Relaxed structures from a DFT study of these cases:
- an O vacancy with added H near the interface of amorphous Al2O3 on amorphous InGaZn4O7
- an O vacancy near the interface of amorphous Al2O3 on amorphous InGaZn4O7

They can include metastable forms and reference structures, such as a clean host or a free molecule. Learned potentials proposed many of the starting structures, and made any amorphous part.

A periodic cell (Al52Ga11HIn11O154Zn44, charge +1), relaxed in r2SCAN:
273
Lattice="11 0 0 0 11 0 0 0 25.5228" pbc="T T T"
Al 3.621 1.34 0.056
Zn 3.56 4.369 0.068
Zn 0.555 1.315 0.228
O 5.511 3.866 0.193
O 8.568 7.755 0.186
Al 10.688 4.565 0.361
Zn 2.255 6.95 0.375
Zn 5.09 8.635 0.398
Ga 6.647 0.498 0.521
Zn 10.52 7.893 0.464
O 7.006 9.727 0.589
In 7.573 5.82 0.685
O 3.205 8.826 0.795
Zn 8.62 2.307 1.439
O 6.014 7.198 1.445
O 2.99 5.587 1.452
O 3.939 1.874 1.713
O 10.424 1.552 1.85
O 6.869 1.365 2.13
O 7.754 3.978 2.082
O 0.868 7.597 2.093
In 7.745 8.453 2.135
O 10.849 4.463 2.153
In 5.694 3.185 2.287
Zn 4.463 6.512 2.384
Zn 1.347 5.697 2.583
O 8.696 6.598 2.574
Zn 2.356 8.891 2.632
Zn 10.72 10.89 2.813
O 9.537 9.361 2.972
O 1.673 10.674 3.047
Ga 3.046 0.947 3.061
Zn 0.334 2.772 3.18
O 4.876 4.871 3.33
Zn 10.483 7.677 3.527
In 8.943 4.815 3.645
O 3.796 7.902 3.619
O 6.951 9.575 3.675
Zn 6.325 0.596 3.839
O 2.158 2.427 3.823
O 4.412 10.969 3.806
O 5.448 2.487 4.413
O 1.944 5.463 4.447
Zn 5.233 8.982 4.442
Ga 8.656 10.014 4.62
O 10.196 3.367 4.721
In 3.425 3.852 4.662
O 10.292 0.164 4.806
Zn 5.736 5.776 4.829
O 0.934 8.378 4.833
O 9.948 6.314 5.045
Zn 2.61 7.294 5.069
Zn 1.049 10.332 5.217
O 7.556 5.018 5.273
O 7.67 0.442 5.358
O 6.361 7.4 5.572
Zn 4.344 0.613 5.664
In 0.371 4.841 5.752
O 8.926 8.65 5.834
Zn 9.433 1.593 5.893
Ga 8.135 6.866 5.913
O 2.487 0.298 6.145
O 4.649 4.676 6.089
In 6.454 3.264 6.17
O 5.013 9.788 6.217
In 10.775 7.979 6.589
O 1.834 3.614 6.665
O 3.292 7.724 6.813
Zn 6.643 10.791 6.9
Zn 1.537 1.687 6.962
O 5.435 1.476 7.073
O 8.2 2.477 7.138
Zn 5.389 8.158 7.234
Zn 2.935 9.636 7.327
O 0.573 6.189 7.433
O 0.845 9.534 7.403
O 10.73 1.524 7.56
O 8.713 6.859 7.735
Zn 4.681 5.149 7.958
O 6.243 4.054 8.213
Zn 2.351 6.837 8.201
O 6.742 9.577 8.395
Zn 9.7 2.881 8.5
Ga 1.962 3.852 8.523
Zn 4.235 1.218 8.574
O 5.588 6.776 8.551
Zn 0.095 10.87 8.559
Zn 6.95 2.334 8.745
Zn 7.291 5.642 8.812
O 2.568 2.144 8.896
Zn 10.248 5.75 8.926
O 3.844 10.332 8.933
O 3.109 5.151 9.096
In 8.322 8.459 9.161
O 8.801 4.485 9.295
O 0.396 4.017 9.442
O 9.5 10.142 9.541
O 2.34 7.736 9.843
O 5.682 1.413 9.948
Zn 5.633 10.206 10.016
O 8.552 2.051 10.066
O 1.12 0.001 10.234
O 10.365 7.178 10.242
O 7.533 7.029 10.446
Zn 5.556 7.309 10.411
Ga 8.47 0.318 10.637
In 2.816 9.63 10.681
In 2.131 1.706 10.956
Ga 8.408 3.732 10.995
Ga 1.024 7.278 11.011
Zn 3.442 5.24 11.09
Zn 10.697 9.889 11.225
O 7.161 10.246 11.223
O 4.72 8.842 11.256
Ga 5.412 2.471 11.425
O 6.629 3.874 11.404
Zn 0.396 4.381 11.403
O 3.699 3.256 11.497
O 3.451 0.344 11.835
Zn 8.965 6.911 11.822
O 9.586 4.881 11.867
O 4.926 6.153 11.926
O 1.653 5.787 11.985
O 1.163 8.853 11.964
O 9.628 0.284 12.07
O 0.679 2.612 12.209
O 9.35 8.676 12.599
Zn 6.352 5.255 12.824
Ga 10.144 1.763 12.904
Zn 4.697 7.843 12.975
Zn 7.712 9.631 12.976
O 5.735 1.532 13.071
O 8.58 2.746 13.11
Al 4.159 0.632 13.411
Zn 3.355 3.846 13.478
O 7.972 6.211 13.594
Zn 0.004 8.712 13.585
Zn 9.177 4.734 13.787
O 2.969 7.55 13.883
Al 1.889 6.12 13.97
O 3.27 1.929 14.111
O 0.182 6.843 14.071
O 6.315 8.328 14.109
Ga 7.048 2.374 14.157
Zn 1.478 2.39 14.36
O 6.406 4.093 14.395
O 4.2 10.07 14.367
O 10.937 1.26 14.457
O 7.2 10.657 14.607
O 10.584 3.844 14.762
O 1.236 9.732 14.762
Al 2.83 8.961 14.92
Al 7.562 7.301 14.951
H 10.17 3.022 15.085
Al 5.779 9.753 15.253
Al 0.302 10.991 15.583
O 7.863 1.891 15.835
O 1.453 5.794 15.829
Al 10.868 6.911 15.829
O 9.095 7.841 15.771
Al 8.092 0.167 16.012
Al 6.011 4.714 16.039
O 4.326 5.583 16.025
O 9.672 10.421 16.011
O 1.891 3.221 16.149
O 6.82 6.357 16.231
O 4.887 3.162 16.311
Al 0.398 4.387 16.334
Al 3.397 4.107 16.387
O 3.138 8.328 16.543
O 5.344 0.116 16.586
O 10.059 5.602 16.69
O 6.413 8.874 16.7
O 0.948 0.589 17.003
O 0.318 8.257 16.983
Al 9.7 8.971 17.002
O 7.481 4.115 17.055
Al 4.861 1.683 17.244
O 10.79 3.142 17.387
Al 3.534 6.442 17.453
Al 1.46 2.117 17.578
Al 7.787 2.448 17.58
Al 8.599 5.342 17.63
O 7.7 0.014 17.764
Al 6.438 7.423 17.806
Al 1.893 8.618 17.802
O 3.25 1.55 17.926
O 3.073 4.7 18.018
Al 6.077 10.193 18.001
O 6.189 2.258 18.367
O 5.04 6.514 18.444
O 7.787 6.58 18.603
O 2.396 7.163 18.61
O 9.456 9.414 18.688
O 9.034 1.902 18.762
O 2.173 10.014 18.808
Al 10.374 3.144 19.127
O 9.193 4.536 19.149
O 5.972 8.783 19.09
Al 8.996 0.16 19.218
Al 3.258 0.35 19.224
O 1.335 2.814 19.226
O 5.043 0.11 19.309
Al 2.569 4.13 19.633
Al 5.776 3.1 19.837
O 6.48 4.691 20.102
O 1.122 5.275 20.078
Al 5.204 5.922 20.113
O 0.711 8.387 20.146
Al 9.982 8.479 20.08
O 4.013 3.085 20.183
Al 8.203 5.595 20.204
O 10.668 0.253 20.264
Al 1.993 6.943 20.336
Al 1.171 10.117 20.427
O 9.355 6.957 20.497
O 7.784 10.914 20.535
Al 5.028 8.63 20.591
O 3.577 5.551 20.654
Al 6.093 0.332 20.828
O 2.455 0.354 20.803
O 10.494 3.033 20.973
O 3.299 8.316 20.977
O 5.954 2.039 21.227
O 5.852 7.152 21.213
Al 0.558 4.359 21.451
O 9.473 9.177 21.632
Al 10.755 1.426 21.683
O 5.327 9.976 21.662
Al 4.3 2.598 21.917
O 2.184 3.771 22.052
O 8.364 5.537 22.064
O 1.827 6.625 22.149
Al 9.022 7.291 22.217
Al 8.408 10.5 22.23
O 0.927 10.055 22.369
O 9.245 1.131 22.542
Al 3.284 5.323 22.54
Al 2.351 0.289 22.591
O 3.969 1.109 22.791
O 4.723 4.072 22.849
Al 2.965 8.054 22.759
O 1.084 1.608 22.932
O 6.859 0.288 23.044
O 10.782 4.805 22.992
O 7.627 7.92 23.037
Al 5.97 7.209 23.118
O 4.206 6.816 23.174
O 10.437 7.493 23.286
O 7.551 3.365 23.426
Al 8.955 4.564 23.372
Al 10.618 9.304 23.411
Al 5.083 10.549 23.402
O 3.254 9.823 23.491
Al 7.907 1.646 23.579
Al 0.813 6.349 23.678
Al 1.647 3.251 23.787
O 8.976 9.94 23.9
Al 6.045 4.206 24.04
O 2.277 5.079 24.111
O 5.745 8.858 24.11
O 6.527 5.871 24.245
O 1.932 7.852 24.239
Al 7.707 8.892 24.569
O 3.037 2.723 24.75
Al 2.124 9.557 25.029
O 5.049 0.402 25.103
O 0.403 3.143 25.123
O 0.302 9.531 25.115
O 9.073 4.717 25.153
O 8.033 1.467 25.304
O 0.34 6.135 25.444
O 2.178 0.311 25.514

A periodic cell (Al52Ga11HIn11O154Zn44, charge +3), relaxed in HSE06:
273
Lattice="11 0 0 0 11 0 0 0 25.5228" pbc="T T T"
Al 3.625 1.343 0.014
Zn 3.559 4.364 0.056
Zn 0.566 1.341 0.176
O 5.516 3.89 0.184
O 8.572 7.766 0.173
Al 10.695 4.584 0.338
Zn 2.261 6.95 0.344
Zn 10.528 7.909 0.432
Zn 5.105 8.648 0.359
Ga 6.654 0.499 0.49
O 7.006 9.729 0.561
In 7.59 5.843 0.67
O 3.213 8.827 0.761
Zn 8.63 2.318 1.394
O 3.004 5.601 1.434
O 6.031 7.21 1.418
O 3.942 1.887 1.676
O 10.445 1.574 1.821
O 6.872 1.369 2.099
O 7.787 3.992 2.07
O 10.873 4.479 2.131
O 0.878 7.602 2.105
In 7.75 8.463 2.104
In 5.742 3.203 2.245
Zn 4.478 6.529 2.355
Zn 1.37 5.706 2.57
O 8.693 6.615 2.585
Zn 2.384 8.884 2.584
Zn 10.688 10.903 2.741
Ga 3.068 0.971 3.02
O 9.54 9.364 2.957
O 1.685 10.688 3.007
Zn 0.349 2.797 3.159
O 4.92 4.892 3.297
Zn 10.487 7.684 3.515
In 8.965 4.827 3.632
O 3.809 7.908 3.62
O 6.964 9.574 3.651
O 4.403 0.012 3.83
Zn 6.322 0.624 3.822
O 2.187 2.423 3.85
O 5.506 2.534 4.365
Zn 5.268 8.972 4.426
O 1.979 5.449 4.452
In 3.496 3.868 4.571
Ga 8.66 10.002 4.596
O 10.237 3.403 4.716
O 10.3 0.169 4.77
Zn 5.787 5.755 4.821
O 0.971 8.401 4.862
Zn 1.105 10.355 4.993
O 9.98 6.332 5.051
Zn 2.643 7.292 5.078
O 7.669 0.413 5.35
O 7.599 5.019 5.279
O 6.388 7.388 5.581
Zn 4.264 0.525 5.696
In 0.411 4.855 5.747
O 8.962 8.66 5.83
Zn 9.396 1.543 5.877
Ga 8.173 6.878 5.889
In 6.444 3.253 6.146
O 4.651 4.661 6.069
O 2.394 0.213 6.186
O 5.004 9.741 6.213
In 10.812 7.996 6.573
O 1.778 3.578 6.75
Zn 1.421 1.693 6.78
O 3.279 7.663 6.87
Zn 6.603 10.774 6.87
O 5.375 1.461 7.043
O 8.181 2.449 7.117
Zn 5.331 8.091 7.2
O 0.576 6.186 7.437
Zn 2.851 9.576 7.368
O 10.715 1.436 7.59
O 8.706 6.895 7.739
O 0.871 9.3 7.713
Zn 4.667 5.122 7.951
O 6.247 4.038 8.191
Zn 2.316 6.81 8.28
O 6.735 9.651 8.439
Zn 9.696 2.845 8.457
Zn 4.199 1.185 8.56
Ga 1.964 3.783 8.588
O 5.609 6.752 8.567
Zn 0.098 10.801 8.596
Zn 6.945 2.307 8.701
Zn 7.311 5.644 8.693
Zn 10.302 5.773 8.94
O 3.833 10.295 8.944
O 2.608 2.137 9.09
In 8.272 8.48 9.096
O 8.832 4.512 9.198
O 3.136 5.072 9.163
O 0.403 4.017 9.489
O 9.478 10.102 9.613
O 5.668 1.436 9.925
O 2.476 7.554 10.019
Zn 5.663 10.241 10.047
O 8.569 2.072 10.06
O 1.128 10.855 10.312
O 10.486 7.082 10.375
Zn 5.585 7.281 10.421
O 7.579 7.086 10.473
In 2.846 9.556 10.65
Ga 8.525 0.347 10.679
Ga 8.465 3.796 10.871
In 2.104 1.582 11.019
Ga 1.113 7.168 11.141
Zn 3.538 5.172 11.156
O 4.762 8.839 11.264
Zn 10.696 9.803 11.268
O 7.122 10.453 11.332
Ga 5.499 2.471 11.39
Zn 0.422 4.324 11.424
O 6.739 3.847 11.451
O 3.878 3.315 11.797
O 9.606 4.849 11.848
Zn 9.017 6.937 11.832
O 3.465 0.285 11.868
O 4.973 6.164 12.027
O 9.701 0.344 12.096
O 1.279 8.742 12.106
O 0.727 2.559 12.204
O 1.688 5.687 12.239
O 9.384 8.749 12.574
Zn 6.533 5.308 12.775
Ga 10.18 1.781 13.017
Zn 4.821 7.893 12.977
Zn 7.733 9.686 12.985
O 5.721 1.585 13.147
H 2.289 8.032 13.105
Al 4.153 0.554 13.436
O 8.699 2.837 13.366
O 8.067 6.161 13.675
Zn 10.946 8.886 13.688
Zn 4.422 3.278 13.784
Zn 9.457 4.742 13.823
O 2.799 7.608 13.858
Al 1.372 5.971 14.077
O 6.384 8.354 14.101
O 3.264 1.835 14.201
Ga 7.139 2.363 14.224
Zn 1.521 2.586 14.245
O 10.987 7.033 14.174
O 6.159 4.031 14.33
O 0.376 4.366 14.331
O 4.218 10.003 14.39
O 0.042 1.381 14.534
O 7.215 10.697 14.629
O 1.255 9.827 14.827
Al 7.571 7.291 14.985
Al 2.805 9.014 15.035
Al 5.821 9.763 15.281
Al 0.327 0.108 15.654
O 7.817 1.893 15.903
O 1.427 5.969 15.945
Al 10.762 6.978 15.938
O 9.025 7.875 15.903
Al 5.955 4.712 16.041
O 4.189 5.398 15.978
O 9.691 10.463 15.98
Al 8.097 0.186 16.052
O 1.963 3.261 16.128
Al 0.453 4.408 16.197
O 6.664 6.363 16.151
O 4.959 3.055 16.35
O 9.942 5.496 16.433
O 5.359 0.082 16.595
O 3.103 8.282 16.574
Al 3.473 3.915 16.652
O 6.426 8.858 16.693
O 7.454 4.148 16.974
Al 9.674 9.064 17.049
O 0.915 0.623 17.122
O 0.267 8.295 17.053
O 10.851 3.239 17.333
Al 4.946 1.603 17.376
Al 3.421 6.383 17.412
Al 1.441 2.177 17.579
Al 7.812 2.524 17.601
Al 8.594 5.34 17.568
Al 6.375 7.404 17.772
O 7.714 10.977 17.779
O 3.27 1.617 17.922
Al 1.86 8.601 17.878
Al 6.097 10.162 18.01
O 3.082 4.67 18.136
O 6.256 2.307 18.427
O 4.986 6.468 18.365
O 7.764 6.579 18.511
O 2.362 7.125 18.618
O 9.09 1.928 18.702
O 9.473 9.482 18.721
O 2.214 10.026 18.807
Al 10.412 3.194 19.095
O 9.182 4.56 19.077
O 5.888 8.76 19.062
O 5.065 0.189 19.247
Al 9.027 0.207 19.238
Al 3.25 0.392 19.221
O 1.318 2.826 19.234
Al 2.548 4.118 19.756
Al 5.788 3.135 19.886
O 6.471 4.736 20.076
O 1.083 5.291 20.085
Al 5.168 5.944 20.07
O 0.718 8.417 20.101
Al 9.99 8.521 20.084
O 4.026 3.076 20.222
Al 8.188 5.625 20.156
O 10.678 0.288 20.272
Al 1.983 6.937 20.345
O 9.297 7.016 20.442
Al 1.179 10.145 20.432
O 7.796 10.943 20.526
Al 4.996 8.636 20.591
O 3.565 5.558 20.664
O 2.462 0.379 20.795
Al 6.114 0.361 20.828
O 10.465 3.073 20.949
O 3.28 8.315 20.967
O 5.829 7.162 21.18
O 5.979 2.062 21.254
Al 0.511 4.397 21.46
O 9.493 9.203 21.633
O 5.304 10.011 21.613
Al 10.751 1.47 21.669
Al 4.331 2.594 21.948
O 2.156 3.807 22.006
O 8.392 5.544 22.012
O 1.818 6.635 22.143
Al 9.018 7.301 22.187
Al 8.422 10.524 22.225
O 0.94 10.064 22.353
O 9.246 1.156 22.532
Al 3.279 5.339 22.538
Al 2.348 0.303 22.584
Al 2.96 8.061 22.749
O 3.971 1.109 22.794
O 1.085 1.633 22.906
O 4.715 4.081 22.857
O 6.859 0.296 23.006
O 10.765 4.825 23.003
O 7.628 7.926 23.007
Al 5.971 7.216 23.091
O 4.206 6.828 23.161
O 10.433 7.501 23.255
O 7.547 3.389 23.415
Al 8.935 4.597 23.364
Al 10.619 9.312 23.384
Al 5.081 10.552 23.378
Al 7.896 1.667 23.549
O 3.257 9.826 23.469
Al 0.805 6.363 23.664
Al 1.645 3.273 23.761
O 8.977 9.95 23.885
Al 6.047 4.227 24.035
O 2.273 5.085 24.091
O 5.752 8.87 24.069
O 6.548 5.884 24.22
O 1.927 7.861 24.218
Al 7.711 8.894 24.541
O 3.03 2.73 24.723
Al 2.126 9.563 24.999
O 5.055 0.404 25.081
O 0.407 3.167 25.097
O 9.074 4.739 25.145
O 0.305 9.538 25.088
O 8.021 1.479 25.27
O 0.346 6.156 25.431
O 2.182 0.317 25.479

A periodic cell (Al52Ga11HIn11O154Zn44, charge +3), relaxed in HSE06:
273
Lattice="11 0 0 0 11 0 0 0 25.5228" pbc="T T T"
Al 3.635 1.365 0.019
Zn 3.569 4.39 0.065
Zn 0.568 1.361 0.198
O 5.526 3.914 0.187
O 8.575 7.783 0.179
Al 10.699 4.603 0.344
Zn 2.247 6.989 0.377
Zn 10.527 7.928 0.445
Zn 5.106 8.664 0.371
Ga 6.654 0.511 0.503
O 7.005 9.739 0.575
In 7.592 5.849 0.679
O 3.216 8.86 0.774
Zn 8.632 2.316 1.412
O 3.006 5.621 1.434
O 6.032 7.219 1.419
O 3.954 1.893 1.68
O 10.444 1.57 1.834
O 6.881 1.369 2.112
O 7.788 3.995 2.068
O 10.879 4.49 2.132
O 0.888 7.608 2.1
In 7.751 8.467 2.119
In 5.746 3.206 2.26
Zn 4.485 6.53 2.365
Zn 1.381 5.704 2.582
O 8.694 6.61 2.576
Zn 2.388 8.897 2.608
Zn 10.68 10.907 2.78
Ga 3.07 0.973 3.021
O 9.539 9.354 2.986
O 1.68 10.695 3.022
Zn 0.355 2.803 3.162
O 4.91 4.89 3.304
Zn 10.494 7.675 3.514
In 8.963 4.824 3.634
O 3.808 7.905 3.625
O 6.967 9.564 3.675
O 4.407 0.009 3.82
Zn 6.329 0.624 3.84
O 2.192 2.431 3.833
O 5.525 2.534 4.367
Zn 5.274 8.951 4.442
O 1.979 5.443 4.458
In 3.492 3.859 4.593
Ga 8.659 9.976 4.639
O 10.231 3.399 4.705
O 10.292 0.145 4.802
Zn 5.784 5.736 4.832
O 0.971 8.388 4.852
Zn 1.099 10.343 5.028
O 9.981 6.326 5.051
Zn 2.647 7.282 5.085
O 7.598 5.004 5.277
O 7.67 0.4 5.375
O 6.383 7.37 5.594
Zn 4.248 0.507 5.683
In 0.407 4.831 5.746
Zn 9.402 1.531 5.915
Ga 8.16 6.831 5.918
O 8.943 8.633 5.891
O 4.66 4.641 6.082
O 2.393 0.2 6.206
In 6.447 3.231 6.172
O 4.975 9.721 6.216
In 10.817 7.948 6.563
O 1.787 3.565 6.73
Zn 1.453 1.671 6.877
O 3.277 7.635 6.878
Zn 6.576 10.764 6.872
O 5.366 1.444 7.013
O 8.199 2.464 7.144
Zn 5.33 8.074 7.22
O 0.563 6.142 7.45
Zn 2.869 9.555 7.38
O 10.705 1.429 7.603
O 0.878 9.267 7.679
O 8.691 6.79 7.758
Zn 4.682 5.126 7.958
O 6.243 4.015 8.216
Zn 2.297 6.805 8.289
O 6.696 9.606 8.415
Zn 4.214 1.158 8.536
Zn 9.707 2.824 8.54
Zn 0.07 10.758 8.541
Ga 1.969 3.793 8.566
O 5.61 6.739 8.591
Zn 7.002 2.322 8.755
Zn 7.314 5.565 8.832
O 2.606 2.12 9.011
Zn 10.273 5.701 8.956
In 8.231 8.425 9.025
O 3.844 10.275 8.963
O 3.136 5.065 9.156
O 8.827 4.431 9.389
O 0.417 3.967 9.5
O 9.462 10.018 9.565
O 5.671 1.401 9.895
O 2.51 7.544 10.023
Zn 5.649 10.206 10.044
O 8.579 1.98 10.094
O 1.139 10.845 10.212
O 10.542 7.03 10.355
O 7.555 7.055 10.447
Zn 5.547 7.279 10.439
Ga 8.547 0.251 10.693
In 2.833 9.544 10.675
In 2.064 1.567 10.935
Ga 8.488 3.632 11.098
Zn 3.518 5.154 11.143
Zn 10.725 9.703 11.144
Ga 1.16 7.159 11.164
Ga 5.462 2.444 11.339
O 4.742 8.821 11.318
O 7.112 10.393 11.319
O 6.692 3.823 11.436
Zn 0.409 4.334 11.437
Zn 9.031 6.902 11.717
O 3.84 3.276 11.757
O 3.384 0.285 11.875
O 9.61 4.868 11.949
O 9.798 0.194 12.046
O 4.966 6.111 12.023
O 1.209 8.766 12.055
O 0.724 2.538 12.169
O 1.705 5.673 12.22
O 9.306 8.633 12.589
Zn 6.557 5.299 12.749
Ga 10.213 1.672 12.934
Zn 7.635 9.529 12.946
O 8.617 2.601 12.99
Zn 4.641 7.802 12.999
O 5.661 1.53 13.093
Al 4.081 0.511 13.439
Zn 10.921 8.844 13.603
Zn 4.439 3.216 13.699
O 8.006 6.14 13.749
Zn 9.698 5.189 13.88
Ga 7.165 2.258 14.052
Al 1.502 6.076 14.078
O 2.932 7.303 14.087
O 6.293 8.298 14.119
O 3.268 1.827 14.248
Zn 1.514 2.599 14.2
O 10.976 6.981 14.192
O 6.187 3.944 14.298
O 0.498 4.408 14.328
O 4.147 9.951 14.387
O 0.04 1.366 14.495
O 7.162 10.646 14.572
O 1.22 9.727 14.814
Al 7.505 7.286 15.017
Al 2.76 8.86 14.982
H 3.763 6.177 15.165
Al 5.765 9.736 15.251
Al 0.331 0.068 15.6
O 7.834 1.876 15.768
O 4.038 5.577 15.899
O 8.985 7.856 15.934
O 9.674 10.453 15.943
Al 8.075 0.161 15.957
Al 6.18 4.579 16.003
O 1.409 6.013 16.029
Al 10.78 6.995 15.976
O 1.977 3.282 16.124
Al 0.473 4.426 16.182
O 6.586 6.303 16.161
O 4.95 3.24 16.408
O 9.94 5.494 16.389
O 5.346 0.124 16.565
Al 3.424 4.025 16.638
O 3.072 8.302 16.625
O 6.418 8.869 16.685
O 7.593 4.064 16.962
Al 9.634 9.078 17.042
O 0.925 0.625 17.056
O 0.232 8.329 17.084
Al 4.926 1.662 17.323
O 10.857 3.255 17.315
Al 1.443 2.176 17.545
Al 7.839 2.381 17.541
Al 3.351 6.514 17.5
Al 8.66 5.302 17.592
O 7.701 0.091 17.717
Al 6.371 7.415 17.785
O 3.274 1.642 17.901
Al 1.816 8.683 17.897
Al 6.092 10.212 17.994
O 3.087 4.775 18.121
O 6.256 2.32 18.371
O 4.95 6.533 18.383
O 7.763 6.548 18.472
O 9.12 1.951 18.701
O 2.296 7.215 18.677
O 9.43 9.529 18.71
O 2.191 10.091 18.831
Al 10.443 3.216 19.092
O 9.252 4.607 19.117
O 5.922 8.8 19.059
Al 3.258 0.442 19.233
O 1.347 2.866 19.194
O 5.065 0.205 19.256
Al 9.051 0.248 19.256
Al 2.558 4.166 19.745
Al 5.802 3.151 19.843
O 6.477 4.757 20.049
O 1.089 5.32 20.101
Al 5.169 5.963 20.08
O 0.689 8.471 20.138
Al 9.964 8.583 20.087
O 4.036 3.111 20.184
Al 8.197 5.651 20.155
O 10.682 0.314 20.278
Al 1.95 6.989 20.385
O 9.243 7.088 20.427
Al 1.182 10.187 20.459
O 7.803 10.982 20.519
Al 5.005 8.663 20.586
O 3.568 5.582 20.667
O 2.465 0.429 20.81
Al 6.118 0.386 20.84
O 10.503 3.075 20.943
O 3.283 8.35 20.981
O 5.983 2.095 21.223
O 5.837 7.186 21.175
Al 0.528 4.405 21.47
O 9.488 9.248 21.645
O 5.317 10.027 21.619
Al 10.764 1.485 21.692
Al 4.335 2.63 21.924
O 2.179 3.821 22.006
O 8.418 5.568 22.003
O 1.826 6.664 22.16
Al 9.019 7.332 22.186
Al 8.419 10.559 22.235
O 0.935 10.118 22.369
O 9.252 1.184 22.543
Al 3.289 5.36 22.544
Al 2.361 0.343 22.602
O 3.99 1.143 22.783
O 4.728 4.108 22.845
Al 2.978 8.089 22.767
O 1.096 1.667 22.924
O 6.859 0.336 22.989
O 10.776 4.84 23.005
O 7.633 7.947 23.014
Al 5.979 7.239 23.097
O 4.217 6.848 23.162
O 10.442 7.53 23.244
O 7.554 3.415 23.411
Al 8.942 4.623 23.367
Al 10.616 9.343 23.396
Al 5.087 10.577 23.381
O 3.263 9.857 23.474
Al 7.9 1.696 23.559
Al 0.812 6.388 23.675
Al 1.658 3.298 23.776
O 8.969 9.979 23.897
Al 6.051 4.247 24.037
O 2.279 5.104 24.091
O 5.756 8.893 24.075
O 6.56 5.903 24.214
O 1.94 7.886 24.231
Al 7.714 8.91 24.555
O 3.049 2.755 24.727
Al 2.128 9.589 25.01
O 5.063 0.425 25.077
O 0.42 3.187 25.111
O 9.08 4.758 25.145
O 0.306 9.557 25.095
O 8.015 1.497 25.276
O 0.345 6.177 25.43
O 2.186 0.345 25.473
